Relaxed structures: Fm-3m YN(100) on P63mc ZnO(11-20)

5 cells of YN(100) on 2 of ZnO(11-20), with [031] along [1-101]; the film is strained by +2.5% and −4.8% in the plane and +0.7% along its normal. The learned potential PET-MAD placed the film on the substrate, for up to three pairs of terminations. DFT then relaxed up to 6 Å on each side of the interface, with the rest of the substrate held and the rest of the film rigid, and the same atoms of each slab alone.

The interface (50 N, 56 O, 50 Y and 56 Zn atoms), relaxed in r2SCAN+rVV10:
212
Lattice="5.2019 5.5981 0 -5.2019 5.5981 0 0 0 60.48" pbc="T T F"
O 0.642 4.628 7.666
O -1.96 6.578 7.663
O 3.242 6.578 7.663
O 0.642 10.227 7.666
Zn -0.137 0.711 7.909
Zn -2.737 4.895 7.911
Zn 2.465 4.895 7.911
Zn -0.137 6.309 7.909
Zn 0 3.692 9.232
Zn -2.601 7.509 9.234
Zn 2.601 7.509 9.234
Zn 0 9.29 9.232
O 0.631 1.843 9.285
O -1.97 3.761 9.284
O 3.232 3.761 9.284
O 0.631 7.442 9.285
Zn -0.009 0.916 10.915
Zn -2.609 4.683 10.916
O 0.618 4.651 10.882
Zn 2.592 4.683 10.916
O -1.984 6.548 10.881
Zn -0.009 6.514 10.915
O 3.218 6.548 10.881
O 0.618 10.249 10.882
O 0.627 1.866 12.504
O -1.973 3.732 12.504
Zn 0.002 3.732 12.504
O 3.228 3.732 12.504
Zn -2.599 7.464 12.504
O 0.627 7.464 12.504
Zn 2.603 7.464 12.504
Zn 0.002 9.33 12.504
Zn 0.002 0.933 14.12
Zn -2.599 4.665 14.12
O 0.627 4.665 14.12
Zn 2.603 4.665 14.12
O -1.974 6.531 14.12
Zn 0.002 6.531 14.12
O 3.228 6.531 14.12
O 0.627 10.263 14.12
O 0.627 1.866 15.736
O -1.973 3.732 15.736
Zn 0.002 3.732 15.736
O 3.228 3.732 15.736
Zn -2.599 7.464 15.736
O 0.627 7.464 15.736
Zn 2.603 7.464 15.736
Zn 0.002 9.33 15.736
Zn 0.002 0.933 17.352
Zn -2.599 4.665 17.352
O 0.627 4.665 17.352
Zn 2.603 4.665 17.352
O -1.974 6.531 17.352
Zn 0.002 6.531 17.352
O 3.228 6.531 17.352
O 0.627 10.263 17.352
O 0.627 1.866 18.968
O -1.973 3.732 18.968
Zn 0.002 3.732 18.968
O 3.228 3.732 18.968
Zn -2.599 7.464 18.968
O 0.627 7.464 18.968
Zn 2.603 7.464 18.968
Zn 0.002 9.33 18.968
Zn 0.002 0.933 20.584
Zn -2.599 4.665 20.584
O 0.627 4.665 20.584
Zn 2.603 4.665 20.584
O -1.974 6.531 20.584
Zn 0.002 6.531 20.584
O 3.228 6.531 20.584
O 0.627 10.263 20.584
O 0.627 1.866 22.2
O -1.973 3.732 22.2
Zn 0.002 3.732 22.2
O 3.228 3.732 22.2
Zn -2.599 7.464 22.2
O 0.627 7.464 22.2
Zn 2.603 7.464 22.2
Zn 0.002 9.33 22.2
Zn -0.017 0.923 23.81
O 0.617 4.644 23.828
Zn -2.619 4.654 23.799
Zn 2.589 4.676 23.804
O -1.957 6.507 23.786
Zn 0.018 6.512 23.8
O 3.213 6.54 23.82
O 0.609 10.254 23.831
O 0.652 1.81 25.431
O -1.971 3.743 25.403
Zn 0.002 3.666 25.441
O 3.186 3.731 25.412
Zn -2.584 7.46 25.35
O 0.612 7.491 25.402
Zn 2.592 7.486 25.447
Zn -0.047 9.358 25.467
O 0.604 4.626 27.035
Zn -2.695 4.699 26.959
Zn -0.004 6.491 26.951
O 3.302 6.506 26.982
Zn 0.045 0.886 27.093
Zn 2.619 4.707 27.061
O -2.014 6.563 27.063
O 0.579 10.193 27.137
Zn -2.957 7.922 28.149
O 0.409 2.25 28.507
O -2.3 3.652 28.526
O -1.658 9.253 28.473
O 0.936 6.92 28.585
Zn 0.232 8.735 28.623
Zn -0.425 4.259 28.683
Zn 2.969 7.299 28.729
Y -2.875 3.89 30.727
N -0.722 4.854 30.687
Y 4.323 4.863 30.736
Y 1.257 5.977 30.709
N 3.345 7.068 30.722
Y 0.306 2.521 30.795
N 0.222 8.428 30.822
N -3.855 5.999 30.919
Y -1.825 7.176 30.855
N 2.264 3.745 30.983
N 0.217 2.629 33.244
N -2.853 3.768 33.213
Y 2.316 3.784 33.236
Y -0.782 4.864 33.211
N 4.386 4.906 33.209
Y -3.928 5.991 33.233
N 1.261 6.037 33.191
N -1.807 7.114 33.165
Y 3.351 7.129 33.195
Y 0.261 8.268 33.198
Y 0.242 2.648 35.668
Y -2.879 3.768 35.668
N 2.323 3.768 35.668
N -0.798 4.888 35.668
Y 4.404 4.888 35.668
N -3.919 6.007 35.668
Y 1.282 6.007 35.668
Y -1.839 7.127 35.668
N 3.363 7.127 35.668
N 0.242 8.246 35.668
N 0.242 2.648 38.127
N -2.879 3.768 38.127
Y 2.323 3.768 38.127
Y -0.798 4.888 38.127
N 4.404 4.888 38.127
Y -3.919 6.007 38.127
N 1.282 6.007 38.127
N -1.839 7.127 38.127
Y 3.363 7.127 38.127
Y 0.242 8.246 38.127
Y 0.242 2.648 40.587
Y -2.879 3.768 40.587
N 2.323 3.768 40.587
N -0.798 4.888 40.587
Y 4.404 4.888 40.587
N -3.919 6.007 40.587
Y 1.282 6.007 40.587
Y -1.839 7.127 40.587
N 3.363 7.127 40.587
N 0.242 8.246 40.587
N 0.242 2.648 43.047
N -2.879 3.768 43.047
Y 2.323 3.768 43.047
Y -0.798 4.888 43.047
N 4.404 4.888 43.047
Y -3.919 6.007 43.047
N 1.282 6.007 43.047
N -1.839 7.127 43.047
Y 3.363 7.127 43.047
Y 0.242 8.246 43.047
Y 0.242 2.648 45.506
Y -2.879 3.768 45.506
N 2.323 3.768 45.506
N -0.798 4.888 45.506
Y 4.404 4.888 45.506
N -3.919 6.007 45.506
Y 1.282 6.007 45.506
Y -1.839 7.127 45.506
N 3.363 7.127 45.506
N 0.242 8.246 45.506
N 0.242 2.648 47.966
N -2.879 3.768 47.966
Y 2.323 3.768 47.966
Y -0.798 4.888 47.966
N 4.404 4.888 47.966
Y -3.919 6.007 47.966
N 1.282 6.007 47.966
N -1.839 7.127 47.966
Y 3.363 7.127 47.966
Y 0.242 8.246 47.966
Y 0.243 2.649 50.428
Y -2.878 3.769 50.428
N 2.32 3.77 50.443
N -0.801 4.889 50.443
Y 4.405 4.888 50.428
N -3.922 6.009 50.443
Y 1.284 6.008 50.428
Y -1.838 7.127 50.428
N 3.361 7.129 50.443
N 0.24 8.248 50.443
N 0.24 2.649 52.781
N -2.881 3.768 52.781
Y 2.322 3.768 52.827
Y -0.8 4.888 52.827
N 4.401 4.888 52.781
Y -3.921 6.007 52.827
N 1.28 6.007 52.781
N -1.841 7.127 52.781
Y 3.362 7.127 52.827
Y 0.241 8.246 52.827

The strained slab of Fm-3m YN(100) alone (50 N and 50 Y atoms), relaxed in r2SCAN+rVV10:
100
Lattice="5.2019 5.5981 0 -5.2019 5.5981 0 0 0 35.84" pbc="T T F"
Y 0.217 2.614 6.907
Y -2.905 3.735 6.907
Y 4.378 4.853 6.908
Y 1.258 5.973 6.907
Y -1.863 7.092 6.906
N 2.296 3.737 6.956
N -0.825 4.856 6.955
N -3.945 5.974 6.955
N 3.336 7.096 6.956
N 0.214 8.214 6.956
N 0.215 2.62 9.292
N -2.906 3.74 9.293
Y 2.3 3.732 9.309
Y -0.821 4.852 9.308
N 4.376 4.86 9.291
Y -3.942 5.972 9.309
N 1.255 5.979 9.293
N -1.865 7.098 9.293
Y 3.34 7.091 9.308
Y 0.218 8.211 9.307
Y 0.218 2.615 11.774
Y -2.903 3.735 11.774
N 2.299 3.735 11.774
N -0.822 4.855 11.774
Y 4.38 4.855 11.774
N -3.943 5.974 11.774
Y 1.259 5.974 11.774
Y -1.862 7.094 11.774
N 3.34 7.094 11.774
N 0.218 8.213 11.774
N 0.218 2.615 14.234
N -2.903 3.735 14.234
Y 2.299 3.735 14.234
Y -0.822 4.855 14.234
N 4.38 4.855 14.234
Y -3.943 5.974 14.234
N 1.259 5.974 14.234
N -1.862 7.094 14.234
Y 3.34 7.094 14.234
Y 0.218 8.213 14.234
Y 0.218 2.615 16.694
Y -2.903 3.735 16.694
N 2.299 3.735 16.694
N -0.822 4.855 16.694
Y 4.38 4.855 16.694
N -3.943 5.974 16.694
Y 1.259 5.974 16.694
Y -1.862 7.094 16.694
N 3.34 7.094 16.694
N 0.218 8.213 16.694
N 0.218 2.615 19.154
N -2.903 3.735 19.154
Y 2.299 3.735 19.154
Y -0.822 4.855 19.154
N 4.38 4.855 19.154
Y -3.943 5.974 19.154
N 1.259 5.974 19.154
N -1.862 7.094 19.154
Y 3.34 7.094 19.154
Y 0.218 8.213 19.154
Y 0.218 2.615 21.613
Y -2.903 3.735 21.613
N 2.299 3.735 21.613
N -0.822 4.855 21.613
Y 4.38 4.855 21.613
N -3.943 5.974 21.613
Y 1.259 5.974 21.613
Y -1.862 7.094 21.613
N 3.34 7.094 21.613
N 0.218 8.213 21.613
N 0.218 2.615 24.073
N -2.903 3.735 24.073
Y 2.299 3.735 24.073
Y -0.822 4.855 24.073
N 4.38 4.855 24.073
Y -3.943 5.974 24.073
N 1.259 5.974 24.073
N -1.862 7.094 24.073
Y 3.34 7.094 24.073
Y 0.218 8.213 24.073
Y 0.219 2.616 26.534
Y -2.902 3.736 26.534
N 2.297 3.737 26.549
N -0.824 4.856 26.549
Y 4.381 4.855 26.534
N -3.945 5.976 26.549
Y 1.26 5.975 26.534
Y -1.861 7.094 26.534
N 3.337 7.096 26.549
N 0.216 8.215 26.549
N 0.216 2.615 28.887
N -2.905 3.735 28.887
Y 2.298 3.735 28.934
Y -0.823 4.854 28.934
N 4.378 4.855 28.887
Y -3.944 5.974 28.934
N 1.256 5.974 28.887
N -1.865 7.094 28.887
Y 3.338 7.094 28.934
Y 0.217 8.213 28.934
